Relaxed structures: Li2CdSiS4

Films of Li2CdSiS4 with (100) faces were cut to different thicknesses. Each has the bulk's composition, and bare surfaces. The in-plane lattice was held at the bulk's, and all atoms relaxed.

Li2CdSiS4 (I-4), relaxed in HSE06:
{"group": "I-4", "cell": {"a": 5.617, "c": 10.579}, "sites": [["Cd", "2b", 0, 0, 0.5], ["Li", "2a", 0, 0, 0], ["Li", "2c", 0, 0.5, 0.25], ["S", "8g", 0.2122, 0.2678, 0.8628], ["Si", "2d", 0, 0.5, 0.75]]}

Li2CdSiS4 (I-4), relaxed in r2SCAN+D4:
{"group": "I-4", "cell": {"a": 5.589, "c": 10.522}, "sites": [["Cd", "2b", 0, 0, 0.5], ["Li", "2a", 0, 0, 0], ["Li", "2c", 0, 0.5, 0.25], ["S", "8g", 0.2125, 0.2656, 0.863], ["Si", "2d", 0, 0.5, 0.75]]}

The (100) surface of Li2CdSiS4 (I-4), 5.6 Å film, relaxed in HSE06:
16
Lattice="10.5842 0 0 0 5.6169 0 0 0 18.4131" pbc="T T F"
S 7.533 2.042 7.191
Li 1.787 5.364 7.655
S 9.936 5.494 7.728
S 3.618 1.158 8.011
Li 5.55 2.762 8.262
Cd 9.575 3.128 8.335
Si 8.161 0.677 8.64
S 1.471 3.565 9.157
S 6.763 4.861 9.256
Si 2.869 2.131 9.773
Cd 4.283 5.298 10.078
Li 0.258 0.047 10.151
S 8.91 1.65 10.402
S 4.644 2.931 10.685
Li 7.079 3.061 10.759
S 2.24 0.767 11.222

The (100) surface of Li2CdSiS4 (I-4), 5.6 Å film, relaxed in PBEsol:
16
Lattice="10.4719 0 0 0 5.5871 0 0 0 18.4131" pbc="T T F"
S 7.437 2.058 7.194
Li 1.779 5.338 7.616
S 9.833 5.467 7.697
S 3.609 1.147 7.999
Li 5.482 2.78 8.303
Cd 9.46 3.124 8.351
Si 8.074 0.688 8.645
S 1.449 3.551 9.133
S 6.685 4.829 9.281
Si 2.838 2.105 9.768
Li 0.246 0.013 10.11
Cd 4.224 5.257 10.062
S 8.845 1.647 10.414
S 4.597 2.913 10.716
Li 7.015 3.043 10.797
S 2.201 0.735 11.219

The (100) surface of Li2CdSiS4 (I-4), 5.6 Å film, relaxed in r2SCAN:
16
Lattice="10.5519 0 0 0 5.6221 0 0 0 18.4131" pbc="T T F"
S 7.5 2.055 7.175
Li 1.788 5.344 7.619
S 9.909 5.511 7.705
S 3.61 1.151 8.017
Li 5.524 2.778 8.265
Cd 9.545 3.144 8.329
Si 8.135 0.693 8.626
S 1.472 3.561 9.163
S 6.748 4.872 9.25
Si 2.859 2.118 9.788
Li 0.249 0.033 10.148
Cd 4.269 5.29 10.084
S 8.886 1.66 10.396
S 4.633 2.922 10.708
Li 7.064 3.089 10.794
S 2.224 0.756 11.238

The (100) surface of Li2CdSiS4 (I-4), 8.4 Å film, relaxed in HSE06:
24
Lattice="10.5842 0 0 0 5.6169 0 0 0 21.2069" pbc="T T F"
S 9.62 4.812 6.457
S 6.836 1.124 6.636
Cd 8.735 2.654 6.717
Si 8.227 0.019 7.834
Li 5.692 2.71 7.987
S 9.488 1.354 8.921
Li 1.845 0.706 8.954
S 7.103 4.297 9.084
S 4.035 1.654 9.251
S 1.558 4.056 9.479
Cd 5.422 0 10.603
Li 10.507 0 10.603
Si 2.805 2.808 10.603
Li 8.461 2.808 10.603
S 1.558 1.561 11.728
S 4.035 3.963 11.956
S 7.103 1.32 12.123
S 9.488 4.263 12.286
Li 1.845 4.911 12.253
Li 5.692 2.907 13.22
Si 8.227 5.598 13.373
Cd 8.735 2.963 14.489
S 6.836 4.493 14.571
S 9.62 0.804 14.75

The (100) surface of Li2CdSiS4 (I-4), 8.4 Å film, relaxed in PBEsol:
24
Lattice="10.4719 0 0 0 5.5871 0 0 0 21.2069" pbc="T T F"
S 9.545 4.748 6.461
S 6.722 1.077 6.733
Cd 8.553 2.654 6.746
Si 8.195 0.001 7.875
Li 5.642 2.691 8.126
Li 1.715 0.687 8.737
S 9.52 1.361 8.87
S 7.111 4.255 9.183
S 3.928 1.605 9.27
S 1.453 3.994 9.396
Cd 5.358 0 10.603
Li 10.448 0 10.603
Si 2.683 2.794 10.603
Li 8.588 2.794 10.603
S 1.453 1.594 11.811
S 3.928 3.982 11.937
S 7.111 1.332 12.024
S 9.52 4.226 12.337
Li 1.715 4.9 12.47
Li 5.642 2.896 13.081
Si 8.195 5.586 13.331
Cd 8.553 2.933 14.46
S 6.722 4.51 14.473
S 9.545 0.84 14.746

The (100) surface of Li2CdSiS4 (I-4), 8.4 Å film, relaxed in r2SCAN:
24
Lattice="10.5519 0 0 0 5.6221 0 0 0 21.2069" pbc="T T F"
S 9.588 4.794 6.434
S 6.792 1.101 6.704
Cd 8.672 2.655 6.739
Si 8.234 0.002 7.852
Li 5.661 2.71 8.068
Li 1.795 0.636 8.667
S 9.541 1.336 8.893
S 7.132 4.285 9.13
S 3.961 1.632 9.272
S 1.497 4.013 9.39
Li 0.032 0 10.603
Cd 5.396 0 10.603
Si 2.708 2.811 10.603
Li 8.57 2.811 10.603
S 1.497 1.609 11.817
S 3.961 3.991 11.935
S 7.132 1.337 12.077
S 9.541 4.286 12.314
Li 1.795 4.987 12.54
Li 5.661 2.912 13.139
Si 8.234 5.621 13.355
Cd 8.672 2.968 14.468
S 6.792 4.521 14.503
S 9.588 0.828 14.773

The (100) surface of Li2CdSiS4 (I-4), 14.0 Å film, relaxed in HSE06:
40
Lattice="10.5842 0 0 0 5.6169 0 0 0 26.7944" pbc="T T F"
S 9.614 4.839 6.514
S 6.859 1.171 6.639
Cd 8.798 2.668 6.915
Si 8.175 0.019 7.861
Li 5.565 2.668 7.943
Li 1.725 0.597 8.688
S 6.974 4.271 9.007
S 9.393 1.299 9.07
S 3.855 1.654 9.23
S 1.401 3.967 9.384
Cd 5.344 0.014 10.501
Li 8.154 2.763 10.64
Si 2.709 2.897 10.592
Li 0.077 5.52 10.706
S 1.616 1.483 11.797
S 3.994 4.012 11.879
S 9.201 4.391 12.143
S 6.822 1.278 12.155
Li 2.832 0 13.397
Si 7.997 0 13.397
Cd 0.165 2.808 13.397
Li 5.43 2.808 13.397
S 6.822 4.339 14.64
S 9.201 1.226 14.651
S 3.994 1.605 14.915
S 1.616 4.134 14.997
Li 0.077 0.097 16.089
Si 2.709 2.72 16.203
Li 8.154 2.854 16.155
Cd 5.344 5.603 16.294
S 1.401 1.65 17.41
S 3.855 3.963 17.565
S 9.393 4.318 17.724
S 6.974 1.346 17.787
Li 1.725 5.019 18.107
Li 5.565 2.949 18.852
Si 8.175 5.598 18.933
Cd 8.798 2.949 19.88
S 6.859 4.446 20.156
S 9.614 0.778 20.28

The (100) surface of Li2CdSiS4 (I-4), 14.0 Å film, relaxed in PBEsol:
40
Lattice="10.4719 0 0 0 5.5871 0 0 0 26.7944" pbc="T T F"
S 9.621 4.827 6.61
S 6.826 1.175 6.686
Cd 8.704 2.706 7.026
Si 8.148 0.038 7.928
Li 5.499 2.66 7.986
Li 1.518 0.645 8.643
S 9.366 1.326 9.144
S 6.927 4.249 9.053
S 3.77 1.602 9.201
S 1.339 3.925 9.382
Cd 5.261 0.021 10.483
Si 2.664 2.865 10.587
Li 8.065 2.738 10.679
Li 0.109 5.468 10.77
S 1.606 1.452 11.835
S 3.968 3.979 11.866
S 6.715 1.272 12.139
S 9.093 4.347 12.152
Li 2.852 0 13.397
Si 7.889 0 13.397
Cd 0.172 2.794 13.397
Li 5.366 2.794 13.397
S 9.093 1.24 14.642
S 6.715 4.315 14.655
S 3.968 1.608 14.928
S 1.606 4.135 14.96
Li 0.109 0.119 16.024
Li 8.065 2.849 16.115
Si 2.664 2.722 16.207
Cd 5.261 5.567 16.311
S 1.339 1.663 17.412
S 3.77 3.985 17.593
S 6.927 1.339 17.741
S 9.366 4.261 17.651
Li 1.518 4.942 18.151
Li 5.499 2.927 18.808
Si 8.148 5.549 18.867
Cd 8.704 2.881 19.768
S 6.826 4.412 20.108
S 9.621 0.761 20.184

The (100) surface of Li2CdSiS4 (I-4), 14.0 Å film, relaxed in r2SCAN:
40
Lattice="10.5519 0 0 0 5.6221 0 0 0 26.7944" pbc="T T F"
S 9.634 4.863 6.527
S 6.866 1.191 6.646
Cd 8.793 2.704 6.969
Si 8.181 0.036 7.867
Li 5.529 2.687 7.93
Li 1.605 0.61 8.607
S 6.974 4.279 8.997
S 9.398 1.305 9.099
S 3.813 1.635 9.193
S 1.374 3.96 9.385
Cd 5.314 0.018 10.471
Si 2.691 2.882 10.576
Li 8.123 2.764 10.654
Li 0.099 5.518 10.74
S 1.623 1.473 11.814
S 3.994 3.998 11.851
S 6.781 1.273 12.147
S 9.164 4.39 12.149
Li 2.864 0 13.397
Si 7.958 0 13.397
Cd 0.171 2.811 13.397
Li 5.407 2.811 13.397
S 9.164 1.232 14.646
S 6.781 4.349 14.647
S 3.994 1.624 14.943
S 1.623 4.149 14.98
Li 0.099 0.104 16.055
Li 8.123 2.858 16.14
Si 2.691 2.74 16.218
Cd 5.314 5.604 16.323
S 1.374 1.662 17.409
S 3.813 3.987 17.601
S 9.398 4.317 17.696
S 6.974 1.343 17.798
Li 1.605 5.013 18.188
Li 5.529 2.935 18.864
Si 8.181 5.587 18.927
Cd 8.793 2.918 19.825
S 6.866 4.432 20.148
S 9.634 0.759 20.267

The (100) surface of Li2CdSiS4 (I-4), 14.0 Å film, relaxed in r2SCAN+D4:
40
Lattice="10.5224 0 0 0 5.589 0 0 0 26.7944" pbc="T T F"
S 9.643 4.863 6.579
S 6.87 1.205 6.679
Cd 8.816 2.699 7.025
Si 8.167 0.049 7.911
Li 5.497 2.688 7.937
Li 1.558 0.601 8.592
S 6.955 4.252 9.02
S 9.376 1.307 9.158
S 3.788 1.614 9.189
S 1.354 3.928 9.399
Cd 5.292 0.023 10.479
Si 2.677 2.855 10.584
Li 8.084 2.753 10.68
Li 0.111 5.482 10.762
S 1.623 1.449 11.832
S 3.982 3.969 11.855
S 9.134 4.363 12.148
S 6.75 1.274 12.153
Li 2.872 0 13.397
Si 7.928 0 13.397
Cd 0.17 2.794 13.397
Li 5.382 2.794 13.397
S 9.134 1.226 14.646
S 6.75 4.315 14.641
S 3.982 1.62 14.94
S 1.623 4.139 14.962
Li 0.111 0.107 16.032
Li 8.084 2.836 16.114
Si 2.677 2.734 16.211
Cd 5.292 5.566 16.316
S 1.354 1.661 17.395
S 3.788 3.975 17.605
S 9.376 4.282 17.636
S 6.955 1.337 17.775
Li 1.558 4.988 18.203
Li 5.497 2.901 18.857
Si 8.167 5.54 18.884
Cd 8.816 2.89 19.77
S 6.87 4.384 20.115
S 9.643 0.726 20.215
